Relaxed structures from a DFT study of Ir(cyclo[C(CHCH3)CHCHCHCH])(cod) adsorbed on Ir(211)

They can include metastable forms and reference structures, such as a clean host or a free molecule. Learned potentials proposed many of the starting structures, and made any amorphous part.

A slab (C15H20Ir121), relaxed in rev-vdW-DF2 with the first 60 atoms held:
156
Lattice="13.643 0 0 -2.7286 13.3674 0 0 0 27.5" pbc="T T F"
Ir 6.822 0 6
Ir -0.273 1.337 6
Ir 6.276 2.674 6
Ir -0.819 4.01 6
Ir 5.73 5.347 6
Ir -1.364 6.684 6
Ir 5.184 8.02 6
Ir -1.91 9.357 6
Ir 4.639 10.694 6
Ir -2.456 12.031 6
Ir 2.183 0.446 6.788
Ir 8.732 1.782 6.788
Ir 1.637 3.119 6.788
Ir 8.186 4.456 6.788
Ir 1.091 5.792 6.788
Ir 7.64 7.129 6.788
Ir 0.546 8.466 6.788
Ir 7.094 9.803 6.788
Ir 0 11.139 6.788
Ir 6.549 12.476 6.788
Ir 11.187 0.891 7.575
Ir 4.093 2.228 7.575
Ir 10.642 3.565 7.575
Ir 3.547 4.901 7.575
Ir 10.096 6.238 7.575
Ir 3.002 7.575 7.575
Ir 9.55 8.912 7.575
Ir 2.456 10.248 7.575
Ir 9.004 11.585 7.575
Ir 1.91 12.922 7.575
Ir 0 0 8.363
Ir 6.549 1.337 8.363
Ir -0.546 2.674 8.363
Ir 6.003 4.01 8.363
Ir -1.091 5.347 8.363
Ir 5.457 6.684 8.363
Ir -1.637 8.02 8.363
Ir 4.912 9.357 8.363
Ir -2.183 10.694 8.363
Ir 4.366 12.031 8.363
Ir 9.004 0.446 9.151
Ir 1.91 1.782 9.151
Ir 8.459 3.119 9.151
Ir 1.364 4.456 9.151
Ir 7.913 5.792 9.151
Ir 0.819 7.129 9.151
Ir 7.367 8.466 9.151
Ir 0.273 9.803 9.151
Ir 6.822 11.139 9.151
Ir -0.273 12.476 9.151
Ir 4.366 0.891 9.938
Ir 10.914 2.228 9.938
Ir 3.82 3.565 9.938
Ir 10.369 4.901 9.938
Ir 3.274 6.238 9.938
Ir 9.823 7.575 9.938
Ir 2.729 8.912 9.938
Ir 9.277 10.248 9.938
Ir 2.183 11.585 9.938
Ir 8.732 12.922 9.938
Ir 13.345 1.331 10.717
Ir 6.25 2.671 10.722
Ir 12.803 4.001 10.715
Ir 5.705 5.342 10.725
Ir 12.254 6.675 10.716
Ir 5.171 8.017 10.718
Ir 11.71 9.363 10.71
Ir 4.613 10.686 10.726
Ir 11.162 12.028 10.716
Ir 4.065 13.359 10.726
Ir 2.154 0.436 11.456
Ir 8.694 1.775 11.46
Ir 1.611 3.116 11.458
Ir 8.16 4.452 11.461
Ir 1.054 5.8 11.482
Ir 7.611 7.119 11.468
Ir 0.511 8.47 11.479
Ir 7.07 9.789 11.46
Ir -0.029 11.134 11.465
Ir 6.51 12.465 11.461
Ir 11.19 0.905 12.271
Ir 4.102 2.229 12.267
Ir 10.646 3.581 12.278
Ir 3.561 4.914 12.272
Ir 10.099 6.241 12.263
Ir 3.008 7.568 12.275
Ir 9.553 8.897 12.273
Ir 2.448 10.232 12.288
Ir 9.008 11.577 12.265
Ir 1.92 12.896 12.273
Ir 13.635 0.006 13.136
Ir 6.538 1.328 13.146
Ir -0.538 2.681 13.135
Ir 5.457 6.682 13.146
Ir 11.976 8.037 13.069
Ir 4.917 9.355 13.118
Ir 11.442 10.7 13.124
Ir 4.348 12.02 13.141
Ir 6.014 4.018 13.154
Ir 12.549 5.331 13.168
Ir 8.976 0.431 13.78
Ir 1.891 1.773 13.784
Ir 8.435 3.108 13.782
Ir 1.37 4.426 13.788
Ir 7.924 5.796 13.793
Ir 0.76 7.088 13.798
Ir 7.366 8.462 13.789
Ir 6.801 11.128 13.783
Ir -0.307 12.489 13.772
Ir 0.206 9.801 13.853
Ir 4.267 0.873 14.506
Ir 10.816 2.175 14.499
Ir 3.74 3.529 14.505
Ir 2.651 8.878 14.509
Ir 9.178 10.255 14.503
Ir 8.624 12.895 14.503
Ir 10.307 4.87 14.567
Ir 3.156 6.213 14.588
Ir 9.816 7.569 14.606
Ir 2.031 11.553 14.615
Ir -1.323 6.914 15.48
C 0.066 9.671 15.995
H -0.887 10.127 16.29
C 1.807 8.093 16.406
C 0.272 8.213 16.421
C 1.31 10.457 16.369
H -0.734 4.595 16.515
C 10.779 4.605 16.605
C 2.655 6.878 16.581
C 2.356 9.427 16.578
H 10.918 3.5 16.703
H 8.017 6.296 16.724
C 9.75 7.544 16.737
C 12.104 5.274 16.845
H 9.175 8.48 16.884
H 1.203 5.295 16.952
H 3.646 7.189 16.958
C 11.177 7.736 17.148
H 11.415 8.808 17.106
H 3.291 9.632 17.105
H 1.202 11.27 17.106
H 8.798 4.238 17.319
C 8.937 6.392 17.324
H 2.861 4.908 17.447
C 2.116 5.715 17.393
C 9.585 4.992 17.477
H -0.021 8.083 17.48
C 12.341 5.791 18.265
H 8.593 6.706 18.329
H -0.227 5.95 18.402
H 1.897 6.039 18.429
H 9.909 4.867 18.528
C 11.597 7.113 18.491
H 12.051 5.016 19
H -1.404 7.82 19.039
H 10.707 6.974 19.125

A slab (C15H20Ir121), relaxed in rev-vdW-DF2 with the first 60 atoms held:
156
Lattice="13.643 0 0 -2.7286 13.3674 0 0 0 27.5" pbc="T T F"
Ir 6.822 0 6
Ir -0.273 1.337 6
Ir 6.276 2.674 6
Ir -0.819 4.01 6
Ir 5.73 5.347 6
Ir -1.364 6.684 6
Ir 5.184 8.02 6
Ir -1.91 9.357 6
Ir 4.639 10.694 6
Ir -2.456 12.031 6
Ir 2.183 0.446 6.788
Ir 8.732 1.782 6.788
Ir 1.637 3.119 6.788
Ir 8.186 4.456 6.788
Ir 1.091 5.792 6.788
Ir 7.64 7.129 6.788
Ir 0.546 8.466 6.788
Ir 7.094 9.803 6.788
Ir 0 11.139 6.788
Ir 6.549 12.476 6.788
Ir 11.187 0.891 7.575
Ir 4.093 2.228 7.575
Ir 10.642 3.565 7.575
Ir 3.547 4.901 7.575
Ir 10.096 6.238 7.575
Ir 3.002 7.575 7.575
Ir 9.55 8.912 7.575
Ir 2.456 10.248 7.575
Ir 9.004 11.585 7.575
Ir 1.91 12.922 7.575
Ir 0 0 8.363
Ir 6.549 1.337 8.363
Ir -0.546 2.674 8.363
Ir 6.003 4.01 8.363
Ir -1.091 5.347 8.363
Ir 5.457 6.684 8.363
Ir -1.637 8.02 8.363
Ir 4.912 9.357 8.363
Ir -2.183 10.694 8.363
Ir 4.366 12.031 8.363
Ir 9.004 0.446 9.151
Ir 1.91 1.782 9.151
Ir 8.459 3.119 9.151
Ir 1.364 4.456 9.151
Ir 7.913 5.792 9.151
Ir 0.819 7.129 9.151
Ir 7.367 8.466 9.151
Ir 0.273 9.803 9.151
Ir 6.822 11.139 9.151
Ir -0.273 12.476 9.151
Ir 4.366 0.891 9.938
Ir 10.914 2.228 9.938
Ir 3.82 3.565 9.938
Ir 10.369 4.901 9.938
Ir 3.274 6.238 9.938
Ir 9.823 7.575 9.938
Ir 2.729 8.912 9.938
Ir 9.277 10.248 9.938
Ir 2.183 11.585 9.938
Ir 8.732 12.922 9.938
Ir 13.349 1.337 10.718
Ir 6.25 2.663 10.704
Ir 12.803 4.009 10.721
Ir 5.703 5.346 10.73
Ir 12.265 6.681 10.712
Ir 5.161 8.024 10.729
Ir 11.719 9.351 10.71
Ir 4.612 10.683 10.729
Ir 11.165 12.024 10.715
Ir 4.067 13.361 10.702
Ir -0.034 11.133 11.45
Ir 6.511 12.467 11.442
Ir 2.144 0.443 11.452
Ir 8.694 1.778 11.45
Ir 1.612 3.123 11.462
Ir 8.137 4.454 11.473
Ir 1.07 5.783 11.465
Ir 7.59 7.141 11.518
Ir 0.514 8.455 11.455
Ir 7.053 9.78 11.488
Ir 11.193 0.901 12.247
Ir 10.645 3.565 12.248
Ir 10.085 6.239 12.247
Ir 9.543 8.902 12.25
Ir 9 11.584 12.239
Ir 4.091 2.24 12.27
Ir 3.553 4.908 12.289
Ir 3.02 7.557 12.278
Ir 2.465 10.258 12.26
Ir 1.912 12.94 12.26
Ir 6.548 1.337 13.098
Ir -0.541 2.68 13.146
Ir 5.999 3.981 13.142
Ir -1.09 5.338 13.145
Ir 11.979 8.018 13.135
Ir 11.429 10.69 13.143
Ir 4.364 12.045 13.122
Ir 10.895 13.359 13.133
Ir 5.46 6.656 13.154
Ir 4.905 9.385 13.325
Ir 8.996 0.45 13.781
Ir 1.864 1.769 13.766
Ir 8.475 3.102 13.774
Ir 1.364 4.454 13.805
Ir 0.756 7.111 13.775
Ir 0.202 9.801 13.769
Ir 6.824 11.201 13.758
Ir -0.33 12.468 13.762
Ir 7.883 5.774 13.855
Ir 7.358 8.441 14.047
Ir 4.238 0.822 14.489
Ir 10.842 2.21 14.498
Ir 10.295 4.867 14.497
Ir 9.799 7.512 14.496
Ir 2.516 8.903 14.48
Ir 9.23 10.281 14.492
Ir 2.034 11.584 14.481
Ir 8.659 12.926 14.497
Ir 3.751 3.467 14.591
Ir 3.223 6.307 14.603
Ir 5.604 5.221 15.502
C 5.067 9.426 15.519
H 7.641 3.408 15.75
C 6.109 8.401 15.847
H 5.332 10.461 15.783
H 6.252 1.595 15.884
C 3.778 8.943 16.095
C 7.42 8.838 16.237
C 3.948 7.486 16.34
C 6.764 3.564 16.417
C 5.424 7.173 16.414
H 7.5 9.926 16.392
C 3.795 3.226 16.71
C 6.163 2.236 16.784
H 8.454 7.018 16.836
H 2.741 2.99 16.946
H 3.242 5.225 16.936
H 3.324 9.553 16.892
H 4.315 1.156 17.065
C 4.15 4.627 17.084
H 7.815 5.274 17.117
C 6.882 4.716 17.229
H 3.322 7.104 17.154
C 8.299 8.051 17.175
C 4.714 2.169 17.287
H 9.281 8.531 17.293
H 6.839 1.77 17.528
H 5.763 7.038 17.454
H 7.828 8.009 18.177
H 4.685 2.254 18.392
C 4.701 4.921 18.484
C 6.227 4.775 18.593
H 4.418 5.952 18.747
H 6.498 3.856 19.142
H 4.181 4.278 19.217
H 6.649 5.608 19.176

A slab (C15H20Ir121), relaxed in rev-vdW-DF2 with the first 60 atoms held:
156
Lattice="13.643 0 0 -2.7286 13.3674 0 0 0 27.5" pbc="T T F"
Ir 6.822 0 6
Ir -0.273 1.337 6
Ir 6.276 2.674 6
Ir -0.819 4.01 6
Ir 5.73 5.347 6
Ir -1.364 6.684 6
Ir 5.184 8.02 6
Ir -1.91 9.357 6
Ir 4.639 10.694 6
Ir -2.456 12.031 6
Ir 2.183 0.446 6.788
Ir 8.732 1.782 6.788
Ir 1.637 3.119 6.788
Ir 8.186 4.456 6.788
Ir 1.091 5.792 6.788
Ir 7.64 7.129 6.788
Ir 0.546 8.466 6.788
Ir 7.094 9.803 6.788
Ir 0 11.139 6.788
Ir 6.549 12.476 6.788
Ir 11.187 0.891 7.575
Ir 4.093 2.228 7.575
Ir 10.642 3.565 7.575
Ir 3.547 4.901 7.575
Ir 10.096 6.238 7.575
Ir 3.002 7.575 7.575
Ir 9.55 8.912 7.575
Ir 2.456 10.248 7.575
Ir 9.004 11.585 7.575
Ir 1.91 12.922 7.575
Ir 0 0 8.363
Ir 6.549 1.337 8.363
Ir -0.546 2.674 8.363
Ir 6.003 4.01 8.363
Ir -1.091 5.347 8.363
Ir 5.457 6.684 8.363
Ir -1.637 8.02 8.363
Ir 4.912 9.357 8.363
Ir -2.183 10.694 8.363
Ir 4.366 12.031 8.363
Ir 9.004 0.446 9.151
Ir 1.91 1.782 9.151
Ir 8.459 3.119 9.151
Ir 1.364 4.456 9.151
Ir 7.913 5.792 9.151
Ir 0.819 7.129 9.151
Ir 7.367 8.466 9.151
Ir 0.273 9.803 9.151
Ir 6.822 11.139 9.151
Ir -0.273 12.476 9.151
Ir 4.366 0.891 9.938
Ir 10.914 2.228 9.938
Ir 3.82 3.565 9.938
Ir 10.369 4.901 9.938
Ir 3.274 6.238 9.938
Ir 9.823 7.575 9.938
Ir 2.729 8.912 9.938
Ir 9.277 10.248 9.938
Ir 2.183 11.585 9.938
Ir 8.732 12.922 9.938
Ir 13.348 1.325 10.728
Ir 6.259 2.668 10.721
Ir 12.798 4.007 10.721
Ir 5.704 5.341 10.717
Ir 12.249 6.68 10.712
Ir 5.163 8.02 10.719
Ir 11.705 9.355 10.711
Ir 4.614 10.693 10.722
Ir 11.163 12.023 10.712
Ir 4.069 13.365 10.728
Ir 0.509 8.463 11.447
Ir 2.147 0.439 11.488
Ir 8.708 1.778 11.461
Ir 1.606 3.097 11.477
Ir 8.149 4.444 11.459
Ir 1.058 5.788 11.451
Ir 7.602 7.122 11.456
Ir 7.064 9.809 11.461
Ir -0.032 11.132 11.456
Ir 6.517 12.476 11.464
Ir 11.172 0.888 12.257
Ir 4.105 2.198 12.293
Ir 10.643 3.558 12.272
Ir 3.554 4.898 12.254
Ir 10.097 6.229 12.263
Ir 3.007 7.589 12.253
Ir 9.551 8.916 12.259
Ir 2.456 10.261 12.257
Ir 8.999 11.62 12.301
Ir 1.909 12.925 12.291
Ir 6.551 1.331 13.131
Ir 13.083 2.696 13.139
Ir 5.991 4.009 13.14
Ir 12.544 5.352 13.119
Ir 5.45 6.682 13.143
Ir 11.994 8.019 13.138
Ir 4.897 9.356 13.14
Ir 11.443 10.688 13.102
Ir 0.014 0.008 13.168
Ir 4.358 12.021 13.152
Ir 8.988 0.425 13.782
Ir 1.861 1.847 13.826
Ir 8.431 3.118 13.783
Ir 1.342 4.499 13.785
Ir 7.882 5.781 13.779
Ir 0.789 7.129 13.775
Ir 7.339 8.464 13.778
Ir 0.247 9.766 13.759
Ir 6.807 11.139 13.792
Ir -0.316 12.432 13.791
Ir 3.722 3.623 14.498
Ir 10.263 4.913 14.502
Ir 3.174 6.245 14.498
Ir 9.71 7.556 14.499
Ir 2.627 8.885 14.498
Ir 9.18 10.192 14.505
Ir 4.305 0.943 14.609
Ir 10.83 2.178 14.565
Ir 2.033 11.521 14.583
Ir 8.766 12.87 14.588
Ir 13.362 1.32 15.489
C -0.624 12.223 15.885
H 0.17 3.954 16.136
H -1.267 11.36 16.094
H 11.508 4.525 16.231
C 0.849 12.071 16.291
C 1.596 0.186 16.394
H 3.404 13.267 16.433
C 5.339 0.651 16.518
C 2.866 0.979 16.505
H 8.498 12.999 16.468
C 4.001 0.112 16.583
C 10.611 1.691 16.617
H 9.618 1.223 16.741
H 6.637 2.356 16.676
C -0.478 3.254 16.682
C 11.71 0.666 16.764
H 2.912 2.001 16.875
C 11.853 3.868 17.081
H 1.069 11.311 17.06
C 5.773 1.922 17.201
H 4.985 2.689 17.229
H 1.152 0.05 17.395
C 0.189 2.261 17.429
H 9.761 3.494 17.405
H 1.268 2.385 17.487
C 10.708 2.935 17.484
H 12.068 4.589 17.895
H 10.115 12.799 18.106
C 12.283 0.379 18.156
H 6.08 1.703 18.24
H 10.799 2.641 18.546
C 13.221 1.517 18.61
H 11.464 0.224 18.883
H 0.387 1.098 19.229
H 12.69 2.233 19.258

A slab (C15H20Ir121), relaxed in rev-vdW-DF2 with the first 60 atoms held:
156
Lattice="13.643 0 0 -2.7286 13.3674 0 0 0 27.5" pbc="T T F"
Ir 6.822 0 6
Ir -0.273 1.337 6
Ir 6.276 2.674 6
Ir -0.819 4.01 6
Ir 5.73 5.347 6
Ir -1.364 6.684 6
Ir 5.184 8.02 6
Ir -1.91 9.357 6
Ir 4.639 10.694 6
Ir -2.456 12.031 6
Ir 2.183 0.446 6.788
Ir 8.732 1.782 6.788
Ir 1.637 3.119 6.788
Ir 8.186 4.456 6.788
Ir 1.091 5.792 6.788
Ir 7.64 7.129 6.788
Ir 0.546 8.466 6.788
Ir 7.094 9.803 6.788
Ir 0 11.139 6.788
Ir 6.549 12.476 6.788
Ir 11.187 0.891 7.575
Ir 4.093 2.228 7.575
Ir 10.642 3.565 7.575
Ir 3.547 4.901 7.575
Ir 10.096 6.238 7.575
Ir 3.002 7.575 7.575
Ir 9.55 8.912 7.575
Ir 2.456 10.248 7.575
Ir 9.004 11.585 7.575
Ir 1.91 12.922 7.575
Ir 0 0 8.363
Ir 6.549 1.337 8.363
Ir -0.546 2.674 8.363
Ir 6.003 4.01 8.363
Ir -1.091 5.347 8.363
Ir 5.457 6.684 8.363
Ir -1.637 8.02 8.363
Ir 4.912 9.357 8.363
Ir -2.183 10.694 8.363
Ir 4.366 12.031 8.363
Ir 9.004 0.446 9.151
Ir 1.91 1.782 9.151
Ir 8.459 3.119 9.151
Ir 1.364 4.456 9.151
Ir 7.913 5.792 9.151
Ir 0.819 7.129 9.151
Ir 7.367 8.466 9.151
Ir 0.273 9.803 9.151
Ir 6.822 11.139 9.151
Ir -0.273 12.476 9.151
Ir 4.366 0.891 9.938
Ir 10.914 2.228 9.938
Ir 3.82 3.565 9.938
Ir 10.369 4.901 9.938
Ir 3.274 6.238 9.938
Ir 9.823 7.575 9.938
Ir 2.729 8.912 9.938
Ir 9.277 10.248 9.938
Ir 2.183 11.585 9.938
Ir 8.732 12.922 9.938
Ir 13.346 1.335 10.722
Ir 6.255 2.656 10.693
Ir 12.806 4.011 10.715
Ir 5.705 5.338 10.716
Ir 12.263 6.681 10.716
Ir 5.158 8.013 10.724
Ir 11.706 9.352 10.721
Ir 4.61 10.688 10.723
Ir 11.163 12.03 10.715
Ir 4.069 13.359 10.709
Ir 2.147 0.449 11.463
Ir 8.697 1.785 11.483
Ir 1.602 3.121 11.464
Ir 8.155 4.442 11.474
Ir 1.059 5.79 11.465
Ir 7.604 7.114 11.472
Ir 0.519 8.462 11.459
Ir 7.061 9.799 11.457
Ir -0.032 11.135 11.457
Ir 6.512 12.477 11.461
Ir 11.194 0.904 12.258
Ir 4.091 2.244 12.262
Ir 10.637 3.562 12.262
Ir 3.528 4.928 12.283
Ir 10.095 6.23 12.262
Ir 3.001 7.577 12.289
Ir 9.55 8.905 12.26
Ir 2.463 10.224 12.305
Ir 9.011 11.599 12.258
Ir 1.917 12.914 12.263
Ir 13.629 0.004 13.135
Ir 6.54 1.32 13.086
Ir 13.087 2.681 13.146
Ir 6.015 3.967 13.079
Ir 12.533 5.342 13.142
Ir 11.984 8.025 13.146
Ir 4.915 9.347 13.111
Ir 11.446 10.704 13.13
Ir 4.37 12.029 13.146
Ir 5.464 6.695 13.156
Ir 0.741 7.133 13.748
Ir 9.004 0.439 13.783
Ir 1.907 1.803 13.793
Ir 1.349 4.443 13.787
Ir 7.885 5.777 13.81
Ir 7.358 8.49 13.794
Ir 0.234 9.822 13.773
Ir 6.803 11.139 13.785
Ir -0.309 12.49 13.781
Ir 8.424 3.111 13.91
Ir 4.267 0.875 14.5
Ir 3.812 3.563 14.54
Ir 9.73 7.578 14.499
Ir 9.184 10.24 14.504
Ir 2.057 11.621 14.501
Ir 8.647 12.893 14.501
Ir 10.833 2.222 14.573
Ir 10.268 4.883 14.573
Ir 3.162 6.24 14.617
Ir 2.652 8.949 14.639
Ir 5.665 5.246 15.353
H 6.652 2.456 15.624
C 7.599 2.959 15.897
H 8.26 0.963 16.172
H 8.194 6.144 16.378
C 4.067 8.367 16.442
H 5.072 8.788 16.424
C 10.712 2.886 16.586
C 7.14 4.248 16.58
C 10.549 4.387 16.608
C 2.35 6.778 16.559
C 3.8 6.913 16.6
C 1.796 8.161 16.558
C 2.871 9.102 16.75
C 8.277 1.895 16.779
H 11.539 4.853 16.766
H 0.748 8.378 16.763
H 11.743 2.613 16.888
H 1.798 5.956 17.014
C 8.094 5.328 17.12
C 4.766 5.941 17.157
H 2.808 10.112 17.15
C 9.697 2.052 17.354
H 6.524 3.885 17.427
H 10.112 1.039 17.483
H 3.386 4.297 17.546
H 7.588 1.697 17.626
C 9.534 5.009 17.576
H 5.602 6.468 17.649
H 9.949 5.979 17.898
H 7.598 5.798 17.988
C 4.146 4.895 18.074
H 9.625 2.473 18.375
H 4.901 4.197 18.459
H 9.49 4.382 18.485
H 3.663 5.376 18.943
